Relaxed structures from a DFT study of S at the coincidence interface of Cu(111) with Ti-terminated TiN(111)

They can include metastable forms and reference structures, such as a clean host or a free molecule. Learned potentials proposed many of the starting structures, and made any amorphous part.

A periodic cell (Cu83N27STi36), relaxed in r2SCAN with the first 30 atoms held:
147
Lattice="7.5849 4.3791 0 -7.5849 4.3791 0 0 0 24.2582" pbc="T T T"
N 0.834 1.48 19.421
N -1.695 2.94 19.379
N 3.362 2.94 19.379
N -4.223 4.399 19.422
N 0.834 4.399 19.422
N 5.89 4.399 19.422
N -1.695 5.859 19.421
N 3.362 5.859 19.421
N 0.834 7.319 19.379
Ti -2.522 1.507 20.564
Ti 2.535 1.507 20.564
Ti -0.041 2.94 20.564
Ti 5.016 2.94 20.564
Ti -2.522 4.372 20.564
Ti 2.535 4.372 20.564
Ti 0.006 5.886 20.564
Ti 2.488 7.319 20.564
Ti 0.006 8.751 20.564
Cu -0.501 0.865 22.843
Cu -4.088 2.943 22.843
Cu -1.695 2.94 22.771
Cu 0.969 2.943 22.843
Cu 3.362 2.94 22.771
Cu -5.552 5.01 22.843
Cu -0.495 5.01 22.843
Cu 4.561 5.01 22.843
Cu -3.029 5.244 22.843
Cu 2.027 5.244 22.843
Cu -1.56 7.322 22.843
Cu 0.834 7.319 22.771
Cu -2.936 2.186 0.65
Cu -0.421 2.238 0.649
Cu 2.121 2.185 0.649
Cu -6.781 4.389 0.649
Cu -1.724 4.388 0.65
Cu -0.407 6.565 0.649
Cu -4.222 4.397 0.654
Cu 0.835 4.397 0.654
Cu 3.334 4.389 0.651
Cu 5.891 4.397 0.654
Cu -2.949 6.617 0.65
Cu 2.107 6.616 0.651
Cu -1.686 1.479 2.71
Cu 0.836 1.476 2.703
Cu -5.488 3.672 2.712
Cu -2.96 3.663 2.712
Cu -0.429 3.671 2.713
Cu 2.096 3.661 2.711
Cu 4.627 3.671 2.713
Cu -4.215 5.856 2.712
Cu -1.691 5.855 2.699
Cu 0.841 5.857 2.712
Cu 3.365 5.855 2.702
Cu -0.433 8.042 2.712
Cu -0.427 0.746 4.769
Cu -4.218 2.935 4.766
Cu -1.69 2.94 4.767
Cu 0.838 2.939 4.77
Cu 3.37 2.938 4.769
Cu -5.478 5.127 4.77
Cu -2.947 5.125 4.769
Cu -0.425 5.133 4.769
Cu 2.106 5.129 4.766
Cu 4.63 5.128 4.765
Cu -1.695 7.312 4.77
Cu 0.837 7.316 4.768
Cu -2.952 2.209 6.826
Cu -0.441 2.208 6.809
Cu 2.114 2.223 6.81
Cu -6.737 4.382 6.809
Cu -4.2 4.386 6.827
Cu -1.668 4.395 6.834
Cu 0.843 4.416 6.828
Cu 3.37 4.395 6.827
Cu 5.878 4.389 6.827
Cu -2.962 6.57 6.835
Cu -0.433 6.604 6.835
Cu 2.103 6.587 6.825
Cu -1.764 1.484 8.908
S 0.84 1.466 8.884
Cu -5.452 3.599 8.908
Cu -0.417 3.643 8.912
Cu 4.641 3.628 8.899
Cu -2.925 3.694 8.899
Cu 2.149 3.727 8.909
Cu -4.238 5.863 8.914
Cu -1.689 5.855 8.898
Cu 0.801 5.866 8.898
Cu 3.368 5.857 8.883
Cu -0.414 8.061 8.913
Cu -0.511 0.87 11.018
Cu -4.104 2.933 10.963
Cu 0.983 2.944 11.014
Cu -5.553 4.996 11.015
Cu -0.489 5.018 10.975
Cu 4.566 5.027 10.962
Cu -3.015 5.235 10.978
Cu 2.048 5.23 10.963
Cu -1.567 7.311 10.977
Cu 3.39 2.944 11.087
Cu -1.712 2.955 11.085
Cu 0.831 7.29 11.087
Ti -2.517 1.503 13.256
Ti 2.541 1.506 13.273
Ti -0.041 2.936 13.272
Ti 5.02 2.933 13.274
Ti -2.517 4.372 13.274
Ti 2.535 4.368 13.256
Ti 0.006 5.883 13.273
Ti 2.491 7.318 13.257
Ti 0.01 8.744 13.273
N -0.845 1.467 14.424
N -3.388 2.935 14.421
N 1.667 2.937 14.424
N -5.9 4.406 14.424
N -0.845 4.407 14.429
N 4.21 4.406 14.421
N -3.371 5.847 14.43
N 1.685 5.848 14.421
N -0.861 7.314 14.43
Ti 0.836 1.478 15.645
Ti -1.693 2.936 15.65
Ti 3.362 2.938 15.65
Ti -4.222 4.397 15.644
Ti 0.837 4.396 15.643
Ti 5.893 4.399 15.643
Ti -1.692 5.857 15.649
Ti 3.364 5.857 15.639
Ti 0.837 7.318 15.649
N -0.009 0.018 16.916
N -2.537 1.479 16.914
N 2.521 1.479 16.916
N -5.064 2.937 16.915
N -0.008 2.938 16.916
N 5.048 2.939 16.916
N -2.537 4.397 16.917
N 2.52 4.399 16.915
N -0.007 5.858 16.916
Ti -0.85 1.475 18.187
Ti -3.385 2.939 18.186
Ti 1.672 2.939 18.186
Ti -5.906 4.402 18.186
Ti -0.85 4.402 18.187
Ti 4.207 4.403 18.185
Ti -3.379 5.854 18.187
Ti 1.679 5.854 18.185
Ti -0.856 7.318 18.187

A slab (Cu84N27STi36, net moment 5 μB), relaxed in r2SCAN with the first 30 atoms held:
148
Lattice="7.5849 4.3791 0 -7.5849 4.3791 0 0 0 34.93" pbc="T T F"
N -1.696 2.94 12.618
N 3.361 2.94 12.618
N 0.833 7.319 12.618
N 0.833 1.48 12.66
N -4.224 4.399 12.66
N 0.833 4.399 12.66
N 5.889 4.399 12.66
N -1.696 5.859 12.66
N 3.361 5.859 12.66
Ti -2.523 1.507 13.802
Ti 2.534 1.507 13.802
Ti -0.041 2.94 13.802
Ti 5.015 2.94 13.802
Ti -2.523 4.372 13.802
Ti 2.534 4.372 13.802
Ti 0.006 5.886 13.802
Ti 2.487 7.319 13.802
Ti 0.006 8.751 13.802
Cu -1.696 2.94 16.009
Cu 3.361 2.94 16.009
Cu 0.833 7.319 16.009
Cu -0.502 0.866 16.082
Cu -4.089 2.943 16.082
Cu 0.968 2.943 16.082
Cu -5.553 5.011 16.082
Cu -0.496 5.011 16.082
Cu 4.561 5.011 16.082
Cu -3.03 5.244 16.082
Cu 2.026 5.245 16.082
Cu -1.56 7.322 16.082
S -1.696 2.939 4.745
Ti 0.001 0.001 6.505
Ti -2.533 1.488 6.489
Ti 2.519 1.48 6.509
Ti -5.089 2.939 6.504
Ti -0.02 2.939 6.489
Ti 5.046 2.939 6.509
Ti -2.533 4.39 6.49
Ti 2.519 4.398 6.51
Ti 0.001 5.878 6.504
N -0.851 1.477 7.643
N -3.384 2.939 7.643
N -0.851 4.402 7.643
N 1.695 2.939 7.66
N -5.909 4.4 7.664
N 4.194 4.382 7.66
N -3.391 5.875 7.66
N 1.676 5.858 7.664
N -0.854 7.318 7.664
Ti 0.831 1.482 8.877
Ti -1.695 2.939 8.872
Ti 3.361 2.939 8.879
Ti -4.22 4.399 8.877
Ti 0.831 4.396 8.877
Ti 5.888 4.402 8.877
Ti -1.697 5.856 8.877
Ti 3.364 5.859 8.877
Ti 0.833 7.318 8.886
N -2.537 1.481 10.149
N -0.012 2.94 10.149
N -2.538 4.398 10.149
N -0.011 0.022 10.151
N 2.518 1.479 10.151
N -5.065 2.939 10.151
N 5.047 2.939 10.151
N 2.518 4.399 10.151
N -0.011 5.857 10.151
Ti -0.851 1.477 11.424
Ti -3.385 2.94 11.423
Ti 1.671 2.94 11.424
Ti -5.907 4.404 11.422
Ti -0.851 4.403 11.423
Ti 4.206 4.404 11.424
Ti -3.379 5.855 11.424
Ti 1.678 5.855 11.423
Ti -0.858 7.319 11.423
Cu -2.936 2.188 18.154
Cu -0.42 2.239 18.154
Cu 2.121 2.188 18.154
Cu -6.778 4.391 18.155
Cu -4.221 4.399 18.158
Cu -1.722 4.391 18.154
Cu 0.835 4.399 18.158
Cu 3.335 4.391 18.154
Cu 5.892 4.399 18.158
Cu -2.948 6.618 18.154
Cu -0.407 6.567 18.154
Cu 2.108 6.618 18.155
Cu -1.687 1.479 20.222
Cu 0.837 1.477 20.215
Cu -5.487 3.672 20.222
Cu -2.96 3.663 20.222
Cu -0.43 3.672 20.222
Cu 2.096 3.663 20.222
Cu 4.627 3.672 20.222
Cu -4.215 5.858 20.222
Cu -1.691 5.856 20.215
Cu 0.842 5.858 20.222
Cu 3.365 5.856 20.215
Cu -0.432 8.042 20.222
Cu -0.427 0.747 22.286
Cu -4.221 2.935 22.286
Cu -1.692 2.936 22.285
Cu 0.836 2.935 22.286
Cu 3.364 2.936 22.285
Cu -5.485 5.127 22.285
Cu -2.955 5.126 22.286
Cu -0.428 5.127 22.285
Cu 2.101 5.126 22.286
Cu 4.628 5.127 22.285
Cu -1.693 7.314 22.286
Cu 0.836 7.316 22.285
Cu -2.953 2.207 24.351
Cu -0.425 2.206 24.352
Cu 2.103 2.207 24.351
Cu -6.746 4.396 24.351
Cu -4.218 4.396 24.351
Cu -1.689 4.396 24.351
Cu 0.839 4.396 24.351
Cu 3.367 4.396 24.351
Cu 5.895 4.396 24.351
Cu -2.953 6.585 24.352
Cu -0.425 6.586 24.351
Cu 2.103 6.585 24.352
Cu -1.686 1.478 26.411
Cu 0.843 1.477 26.41
Cu -5.478 3.667 26.411
Cu -2.95 3.668 26.41
Cu -0.422 3.667 26.411
Cu 2.106 3.668 26.41
Cu 4.635 3.667 26.411
Cu -4.214 5.857 26.411
Cu -1.685 5.856 26.41
Cu 0.842 5.857 26.411
Cu 3.371 5.856 26.41
Cu -0.422 8.047 26.41
Cu -0.422 0.747 28.452
Cu -4.215 2.936 28.452
Cu -1.686 2.937 28.453
Cu 0.842 2.936 28.452
Cu 3.37 2.937 28.453
Cu -5.478 5.126 28.452
Cu -2.95 5.126 28.452
Cu -0.422 5.126 28.452
Cu 2.106 5.126 28.452
Cu 4.635 5.126 28.452
Cu -1.686 7.316 28.452
Cu 0.842 7.316 28.453

A slab (Cu84N27STi36, net moment 5.3 μB), relaxed in r2SCAN with the first 30 atoms held:
148
Lattice="7.5849 4.3791 0 -7.5849 4.3791 0 0 0 34.93" pbc="T T F"
N -1.696 2.94 12.618
N 3.361 2.94 12.618
N 0.833 7.319 12.618
N 0.833 1.48 12.66
N -4.224 4.399 12.66
N 0.833 4.399 12.66
N 5.889 4.399 12.66
N -1.696 5.859 12.66
N 3.361 5.859 12.66
Ti -2.523 1.507 13.802
Ti 2.534 1.507 13.802
Ti -0.041 2.94 13.802
Ti 5.015 2.94 13.802
Ti -2.523 4.372 13.802
Ti 2.534 4.372 13.802
Ti 0.006 5.886 13.802
Ti 2.487 7.319 13.802
Ti 0.006 8.751 13.802
Cu -1.696 2.94 16.009
Cu 3.361 2.94 16.009
Cu 0.833 7.319 16.009
Cu -0.502 0.866 16.082
Cu -4.089 2.943 16.082
Cu 0.968 2.943 16.082
Cu -5.553 5.011 16.082
Cu -0.496 5.011 16.082
Cu 4.561 5.011 16.082
Cu -3.03 5.244 16.082
Cu 2.026 5.245 16.082
Cu -1.56 7.322 16.082
S -0.853 7.318 4.725
Ti -2.542 1.487 6.505
Ti 2.519 1.478 6.507
Ti -5.058 2.939 6.505
Ti -0.012 2.939 6.507
Ti 5.063 2.939 6.479
Ti -2.543 4.391 6.505
Ti 2.519 4.399 6.507
Ti 7.567 4.384 6.478
Ti -0.018 5.873 6.478
N -0.857 1.482 7.653
N -3.381 2.939 7.653
N 1.676 2.939 7.659
N -5.905 4.396 7.653
N -0.857 4.396 7.653
N 4.204 4.404 7.653
N -3.381 5.854 7.653
N 1.68 5.861 7.653
N -0.853 7.318 7.702
Ti 0.83 1.475 8.873
Ti -1.695 2.939 8.877
Ti 3.366 2.939 8.877
Ti -4.224 4.399 8.874
Ti 0.83 4.403 8.873
Ti 5.883 4.41 8.881
Ti -1.702 5.847 8.882
Ti 3.361 5.858 8.874
Ti 0.846 7.318 8.886
N -0.01 0.02 10.149
N 2.519 1.48 10.148
N -0.011 2.939 10.148
N 5.046 2.939 10.149
N 2.519 4.399 10.148
N -0.009 5.859 10.149
N -2.538 1.48 10.152
N -5.067 2.939 10.152
N -2.538 4.398 10.152
Ti -0.85 1.476 11.426
Ti -3.386 2.94 11.421
Ti 1.671 2.94 11.421
Ti -5.907 4.405 11.425
Ti -0.849 4.404 11.425
Ti 4.205 4.403 11.425
Ti -3.38 5.856 11.426
Ti 1.678 5.854 11.426
Ti -0.858 7.319 11.422
Cu -2.936 2.19 18.154
Cu -0.421 2.241 18.154
Cu 2.121 2.19 18.154
Cu -6.779 4.393 18.154
Cu -4.222 4.401 18.158
Cu -1.722 4.393 18.155
Cu 0.835 4.401 18.158
Cu 3.334 4.393 18.154
Cu 5.892 4.401 18.158
Cu -2.949 6.62 18.154
Cu -0.408 6.569 18.154
Cu 2.108 6.62 18.154
Cu -1.688 1.482 20.222
Cu 0.836 1.481 20.215
Cu -5.488 3.676 20.222
Cu -2.961 3.667 20.222
Cu -0.431 3.676 20.222
Cu 2.095 3.667 20.222
Cu 4.625 3.676 20.222
Cu -4.216 5.862 20.222
Cu -1.693 5.86 20.215
Cu 0.841 5.862 20.222
Cu 3.364 5.86 20.215
Cu -0.433 8.046 20.222
Cu -0.428 0.752 22.286
Cu -4.223 2.94 22.286
Cu -1.694 2.942 22.285
Cu 0.834 2.94 22.286
Cu 3.363 2.942 22.285
Cu -5.486 5.132 22.285
Cu -2.957 5.131 22.286
Cu -0.43 5.132 22.285
Cu 2.1 5.131 22.286
Cu 4.627 5.132 22.285
Cu -1.694 7.32 22.286
Cu 0.835 7.321 22.285
Cu -2.955 2.213 24.351
Cu -0.427 2.213 24.352
Cu 2.101 2.213 24.351
Cu -6.748 4.402 24.351
Cu -4.22 4.403 24.351
Cu -1.691 4.402 24.351
Cu 0.837 4.403 24.351
Cu 3.365 4.402 24.351
Cu 5.893 4.403 24.351
Cu -2.955 6.592 24.352
Cu -0.427 6.592 24.351
Cu 2.101 6.592 24.352
Cu -1.688 1.486 26.411
Cu 0.841 1.485 26.41
Cu -5.48 3.674 26.411
Cu -2.952 3.675 26.41
Cu -0.424 3.674 26.411
Cu 2.104 3.675 26.41
Cu 4.633 3.674 26.411
Cu -4.216 5.865 26.411
Cu -1.688 5.864 26.41
Cu 0.84 5.865 26.411
Cu 3.369 5.864 26.41
Cu -0.424 8.054 26.41
Cu -0.424 0.755 28.452
Cu -4.217 2.944 28.452
Cu -1.689 2.945 28.453
Cu 0.84 2.945 28.452
Cu 3.368 2.945 28.453
Cu -5.481 5.134 28.452
Cu -2.953 5.134 28.452
Cu -0.424 5.134 28.452
Cu 2.104 5.134 28.452
Cu 4.632 5.134 28.452
Cu -1.689 7.324 28.452
Cu 0.84 7.324 28.453

A slab (Cu84N27STi36, net moment 5.6 μB), relaxed in r2SCAN with the first 30 atoms held:
148
Lattice="7.5849 4.3791 0 -7.5849 4.3791 0 0 0 34.93" pbc="T T F"
N -1.696 2.94 12.618
N 3.361 2.94 12.618
N 0.833 7.319 12.618
N 0.833 1.48 12.66
N -4.224 4.399 12.66
N 0.833 4.399 12.66
N 5.889 4.399 12.66
N -1.696 5.859 12.66
N 3.361 5.859 12.66
Ti -2.523 1.507 13.802
Ti 2.534 1.507 13.802
Ti -0.041 2.94 13.802
Ti 5.015 2.94 13.802
Ti -2.523 4.372 13.802
Ti 2.534 4.372 13.802
Ti 0.006 5.886 13.802
Ti 2.487 7.319 13.802
Ti 0.006 8.751 13.802
Cu -1.696 2.94 16.009
Cu 3.361 2.94 16.009
Cu 0.833 7.319 16.009
Cu -0.502 0.866 16.082
Cu -4.089 2.943 16.082
Cu 0.968 2.943 16.082
Cu -5.553 5.011 16.082
Cu -0.496 5.011 16.082
Cu 4.561 5.011 16.082
Cu -3.03 5.244 16.082
Cu 2.026 5.245 16.082
Cu -1.56 7.322 16.082
Ti -0.01 0.02 6.502
Ti -2.538 1.48 6.502
Ti 2.518 1.48 6.502
Ti -5.067 2.94 6.502
Ti -0.01 2.94 6.502
Ti 5.046 2.94 6.502
Ti -2.538 4.399 6.502
Ti 2.518 4.399 6.502
Ti -0.01 5.859 6.502
N -0.853 1.48 7.656
N -3.381 2.94 7.656
N 1.676 2.939 7.656
N -5.909 4.399 7.656
N -0.853 4.399 7.656
N 4.204 4.399 7.656
N -3.381 5.859 7.656
N 1.676 5.859 7.656
N -0.853 7.319 7.656
Ti 0.833 1.48 8.877
Ti -1.696 2.939 8.881
Ti 3.361 2.939 8.881
Ti -4.224 4.399 8.877
Ti 0.833 4.399 8.877
Ti 5.889 4.399 8.877
Ti -1.696 5.859 8.877
Ti 3.361 5.859 8.877
Ti 0.833 7.319 8.881
N -0.01 0.02 10.15
N -2.538 1.48 10.15
N 2.518 1.48 10.15
N -5.067 2.94 10.15
N -0.011 2.94 10.15
N 5.046 2.94 10.15
N -2.538 4.399 10.15
N 2.518 4.399 10.15
N -0.01 5.86 10.15
Ti -0.851 1.476 11.425
Ti -3.386 2.94 11.424
Ti 1.671 2.94 11.424
Ti -5.907 4.404 11.424
Ti -0.85 4.404 11.424
Ti 4.206 4.404 11.424
Ti -3.379 5.855 11.424
Ti 1.678 5.855 11.424
Ti -0.858 7.319 11.424
Cu -2.937 2.189 18.155
Cu -0.422 2.241 18.155
Cu 2.119 2.189 18.156
Cu -6.78 4.391 18.155
Cu -4.223 4.4 18.159
Cu -1.724 4.393 18.152
Cu 0.834 4.4 18.159
Cu 3.333 4.392 18.155
Cu 5.891 4.4 18.157
Cu -2.95 6.619 18.155
Cu -0.409 6.568 18.155
Cu 2.107 6.619 18.152
Cu -1.689 1.481 20.221
Cu 0.834 1.479 20.215
Cu -5.488 3.673 20.224
Cu -2.962 3.666 20.222
Cu -0.433 3.675 20.224
Cu 2.094 3.667 20.223
Cu 4.625 3.675 20.223
Cu -4.216 5.859 20.222
Cu -1.694 5.858 20.214
Cu 0.84 5.86 20.222
Cu 3.363 5.858 20.214
Cu -0.434 8.045 20.222
Cu -0.432 0.749 22.287
Cu -4.221 2.938 22.287
Cu -1.696 2.938 22.287
Cu 0.833 2.939 22.283
Cu 3.363 2.94 22.283
Cu -5.487 5.13 22.283
Cu -2.956 5.129 22.287
Cu -0.43 5.133 22.286
Cu 2.099 5.131 22.287
Cu 4.626 5.132 22.285
Cu -1.694 7.317 22.286
Cu 0.832 7.319 22.287
Cu -0.427 2.211 24.348
Cu 2.1 2.211 24.346
Cu -6.748 4.401 24.347
Cu -4.222 4.402 24.346
Cu 0.837 4.399 24.346
Cu 3.363 4.399 24.348
Cu -2.958 6.589 24.348
Cu -2.957 2.211 24.362
Cu -1.688 4.397 24.355
Cu 5.887 4.398 24.356
Cu -0.429 6.59 24.362
Cu 2.1 6.595 24.355
Cu -1.677 1.487 26.404
Cu 0.848 1.487 26.419
Cu -5.482 3.685 26.425
Cu -2.964 3.68 26.404
Cu -0.413 3.665 26.426
Cu 2.102 3.661 26.421
Cu 4.617 3.664 26.426
Cu 0.84 5.849 26.404
Cu 3.365 5.846 26.404
Cu -4.228 5.867 26.421
Cu -1.703 5.866 26.404
Cu -0.416 8.06 26.404
Cu -0.438 0.745 28.447
Cu -4.211 2.914 28.438
Cu -1.717 2.95 28.439
Cu -2.941 5.124 28.447
Cu 2.102 5.146 28.446
Cu -0.446 5.151 28.439
Cu 4.651 5.151 28.44
Cu -1.663 7.328 28.439
Cu 0.831 7.294 28.439
Cu 0.765 2.984 28.516
Cu 3.438 2.983 28.52
Cu -5.481 5.046 28.516
S 2.098 2.208 30.094

A slab (Cu83N27STi36, net moment 5.3 μB), relaxed in r2SCAN with the first 30 atoms held:
147
Lattice="7.5849 4.3791 0 -7.5849 4.3791 0 0 0 34.93" pbc="T T F"
N -1.696 2.94 12.618
N 3.361 2.94 12.618
N 0.833 7.319 12.618
N 0.833 1.48 12.66
N -4.224 4.399 12.66
N 0.833 4.399 12.66
N 5.889 4.399 12.66
N -1.696 5.859 12.66
N 3.361 5.859 12.66
Ti -2.523 1.507 13.802
Ti 2.534 1.507 13.802
Ti -0.041 2.94 13.802
Ti 5.015 2.94 13.802
Ti -2.523 4.372 13.802
Ti 2.534 4.372 13.802
Ti 0.006 5.886 13.802
Ti 2.487 7.319 13.802
Ti 0.006 8.751 13.802
Cu -1.696 2.94 16.009
Cu 3.361 2.94 16.009
Cu 0.833 7.319 16.009
Cu -0.502 0.866 16.082
Cu -4.089 2.943 16.082
Cu 0.968 2.943 16.082
Cu -5.553 5.011 16.082
Cu -0.496 5.011 16.082
Cu 4.561 5.011 16.082
Cu -3.03 5.244 16.082
Cu 2.026 5.245 16.082
Cu -1.56 7.322 16.082
S 1.675 2.939 4.725
Ti -0.014 0.012 6.505
Ti -2.538 1.479 6.507
Ti 2.51 1.494 6.479
Ti -5.068 2.939 6.507
Ti 0.006 2.939 6.479
Ti 5.055 2.939 6.505
Ti -2.538 4.4 6.507
Ti 2.51 4.385 6.479
Ti -0.014 5.867 6.505
N -0.853 1.475 7.653
N -3.381 2.939 7.659
N 1.675 2.939 7.702
N -5.914 4.396 7.653
N -0.853 4.404 7.653
N 4.208 4.397 7.653
N -3.377 5.861 7.653
N 1.671 5.862 7.653
N -0.853 7.318 7.653
Ti 0.826 1.469 8.882
Ti -1.69 2.939 8.877
Ti 3.374 2.939 8.886
Ti -4.226 4.404 8.873
Ti 0.826 4.41 8.881
Ti 5.889 4.399 8.873
Ti -1.696 5.859 8.874
Ti 3.359 5.854 8.873
Ti 0.833 7.319 8.877
N -2.538 1.48 10.148
N 2.519 1.48 10.148
N -5.067 2.94 10.148
N -0.011 2.94 10.149
N -2.538 4.399 10.148
N 2.518 4.399 10.149
N -0.01 0.019 10.152
N 5.046 2.94 10.152
N -0.01 5.86 10.152
Ti -0.851 1.477 11.426
Ti -3.386 2.94 11.421
Ti 1.67 2.94 11.422
Ti -5.906 4.404 11.425
Ti -0.851 4.403 11.425
Ti 4.206 4.405 11.425
Ti -3.379 5.854 11.426
Ti 1.679 5.855 11.426
Ti -0.858 7.319 11.421
Cu -2.937 2.188 18.154
Cu -0.422 2.24 18.155
Cu 2.12 2.189 18.155
Cu -6.779 4.392 18.155
Cu -4.222 4.4 18.157
Cu -1.723 4.392 18.154
Cu 0.834 4.4 18.159
Cu 3.333 4.392 18.155
Cu 5.89 4.4 18.158
Cu -2.95 6.618 18.153
Cu -0.408 6.569 18.153
Cu 2.106 6.619 18.154
Cu -1.689 1.481 20.222
Cu 0.835 1.48 20.217
Cu -5.488 3.676 20.222
Cu -2.961 3.665 20.222
Cu -0.431 3.674 20.225
Cu 2.094 3.665 20.225
Cu 4.624 3.673 20.221
Cu -4.216 5.86 20.222
Cu -1.692 5.858 20.215
Cu 0.84 5.861 20.222
Cu 3.362 5.859 20.214
Cu -0.434 8.046 20.222
Cu -0.43 0.752 22.288
Cu -4.223 2.938 22.283
Cu -1.694 2.938 22.287
Cu 0.833 2.939 22.293
Cu 3.361 2.939 22.287
Cu -5.486 5.132 22.287
Cu -2.955 5.128 22.282
Cu -0.428 5.131 22.287
Cu 2.097 5.129 22.287
Cu 4.623 5.128 22.282
Cu -1.696 7.318 22.283
Cu 0.834 7.322 22.282
Cu -2.956 2.208 24.347
Cu -4.216 4.403 24.346
Cu 5.89 4.403 24.346
Cu -2.954 6.586 24.346
Cu -0.424 6.593 24.347
Cu 2.098 6.594 24.347
Cu -0.424 2.213 24.361
Cu 2.099 2.213 24.361
Cu -6.748 4.409 24.35
Cu -1.684 4.397 24.35
Cu 0.837 4.399 24.36
Cu 3.359 4.397 24.351
Cu -1.681 1.488 26.407
Cu 0.84 1.506 26.446
Cu -5.484 3.673 26.397
Cu -2.951 3.673 26.396
Cu -0.405 3.661 26.446
Cu 2.083 3.661 26.445
Cu 4.628 3.673 26.397
Cu -4.226 5.867 26.407
Cu -1.689 5.858 26.396
Cu 0.838 5.852 26.407
Cu 3.367 5.858 26.396
Cu -0.424 8.054 26.396
Cu -0.439 0.731 28.418
Cu -1.714 2.94 28.418
Cu 3.39 2.94 28.418
Cu -5.469 5.11 28.419
Cu -2.951 5.13 28.446
Cu 4.628 5.129 28.445
Cu -0.437 5.153 28.419
Cu 2.113 5.153 28.418
Cu 0.838 7.324 28.447
Cu -4.218 2.941 28.452
Cu -1.69 7.32 28.452

A slab (Cu84N27STi36, net moment 5.6 μB), relaxed in r2SCAN with the first 30 atoms held:
148
Lattice="7.5849 4.3791 0 -7.5849 4.3791 0 0 0 34.93" pbc="T T F"
N -1.696 2.94 12.618
N 3.361 2.94 12.618
N 0.833 7.319 12.618
N 0.833 1.48 12.66
N -4.224 4.399 12.66
N 0.833 4.399 12.66
N 5.889 4.399 12.66
N -1.696 5.859 12.66
N 3.361 5.859 12.66
Ti -2.523 1.507 13.802
Ti 2.534 1.507 13.802
Ti -0.041 2.94 13.802
Ti 5.015 2.94 13.802
Ti -2.523 4.372 13.802
Ti 2.534 4.372 13.802
Ti 0.006 5.886 13.802
Ti 2.487 7.319 13.802
Ti 0.006 8.751 13.802
Cu -1.696 2.94 16.009
Cu 3.361 2.94 16.009
Cu 0.833 7.319 16.009
Cu -0.502 0.866 16.082
Cu -4.089 2.943 16.082
Cu 0.968 2.943 16.082
Cu -5.553 5.011 16.082
Cu -0.496 5.011 16.082
Cu 4.561 5.011 16.082
Cu -3.03 5.244 16.082
Cu 2.026 5.245 16.082
Cu -1.56 7.322 16.082
Ti -0.01 0.019 6.503
Ti -2.538 1.48 6.503
Ti 2.519 1.48 6.503
Ti -5.067 2.939 6.503
Ti -0.01 2.939 6.503
Ti 5.047 2.939 6.503
Ti -2.538 4.399 6.503
Ti 2.519 4.398 6.503
Ti -0.01 5.859 6.503
N -0.853 1.48 7.656
N -3.381 2.939 7.656
N 1.676 2.939 7.656
N -5.909 4.399 7.656
N -0.853 4.399 7.656
N 4.204 4.399 7.656
N -3.381 5.859 7.656
N 1.676 5.859 7.656
N -0.852 7.318 7.656
Ti 0.833 1.479 8.878
Ti -1.695 2.939 8.882
Ti 3.361 2.939 8.882
Ti -4.224 4.399 8.877
Ti 0.833 4.399 8.877
Ti 5.89 4.399 8.877
Ti -1.695 5.859 8.878
Ti 3.361 5.858 8.878
Ti 0.833 7.318 8.881
N -0.01 0.019 10.15
N 2.519 1.48 10.15
N -5.067 2.939 10.15
N -0.011 2.939 10.15
N 5.046 2.939 10.15
N -2.538 4.399 10.15
N 2.518 4.399 10.15
N -0.01 5.859 10.15
N -2.538 1.48 10.15
Ti -0.85 1.476 11.425
Ti -3.386 2.94 11.424
Ti 1.67 2.939 11.424
Ti -5.907 4.404 11.424
Ti -0.85 4.404 11.424
Ti 4.206 4.404 11.424
Ti -3.379 5.855 11.425
Ti 1.678 5.855 11.425
Ti -0.858 7.319 11.424
Cu -2.937 2.188 18.154
Cu -0.422 2.239 18.156
Cu 2.12 2.19 18.154
Cu -6.779 4.392 18.154
Cu -4.224 4.4 18.158
Cu -1.723 4.392 18.154
Cu 0.835 4.399 18.159
Cu 3.332 4.391 18.155
Cu 5.89 4.401 18.159
Cu -2.95 6.618 18.154
Cu -0.409 6.567 18.154
Cu 2.106 6.619 18.154
Cu -1.69 1.48 20.224
Cu 0.835 1.479 20.214
Cu -5.489 3.674 20.226
Cu -2.963 3.665 20.219
Cu -0.432 3.674 20.222
Cu 2.094 3.665 20.228
Cu 4.623 3.674 20.221
Cu -4.218 5.86 20.222
Cu -1.694 5.857 20.219
Cu 0.839 5.859 20.222
Cu 3.362 5.858 20.215
Cu -0.434 8.044 20.219
Cu -0.43 0.748 22.283
Cu -4.222 2.938 22.284
Cu -1.696 2.941 22.283
Cu 0.832 2.938 22.29
Cu 3.362 2.939 22.29
Cu -5.488 5.132 22.288
Cu -2.959 5.127 22.284
Cu -0.43 5.129 22.288
Cu 2.098 5.13 22.291
Cu 4.624 5.129 22.287
Cu -1.695 7.319 22.284
Cu 0.831 7.319 22.283
Cu -0.434 2.207 24.35
Cu -4.222 4.402 24.349
Cu -2.953 6.586 24.349
Cu 2.099 6.595 24.35
Cu -2.96 2.21 24.351
Cu 2.099 2.212 24.358
Cu -6.75 4.401 24.35
Cu -1.692 4.398 24.351
Cu 0.836 4.399 24.358
Cu 3.361 4.399 24.359
Cu 5.889 4.398 24.35
Cu -0.427 6.588 24.35
Cu -1.705 1.474 26.407
Cu 0.832 1.495 26.42
Cu -5.483 3.686 26.407
Cu -2.955 3.671 26.39
Cu -0.418 3.659 26.42
Cu 2.101 3.671 26.439
Cu 4.621 3.66 26.421
Cu -4.213 5.874 26.421
Cu -1.677 5.853 26.406
Cu 0.852 5.86 26.421
Cu 3.352 5.857 26.42
Cu -0.427 8.051 26.39
Cu -0.448 0.735 28.434
Cu -1.715 2.931 28.434
Cu -4.216 2.967 28.434
Cu -2.934 5.114 28.434
Cu -1.666 7.31 28.434
Cu 0.834 7.347 28.434
Cu 0.777 2.906 28.528
Cu 3.428 2.905 28.529
Cu -5.483 5.118 28.451
Cu -0.437 5.137 28.45
Cu 4.641 5.137 28.452
Cu 2.101 5.2 28.529
S 2.103 3.669 30.123
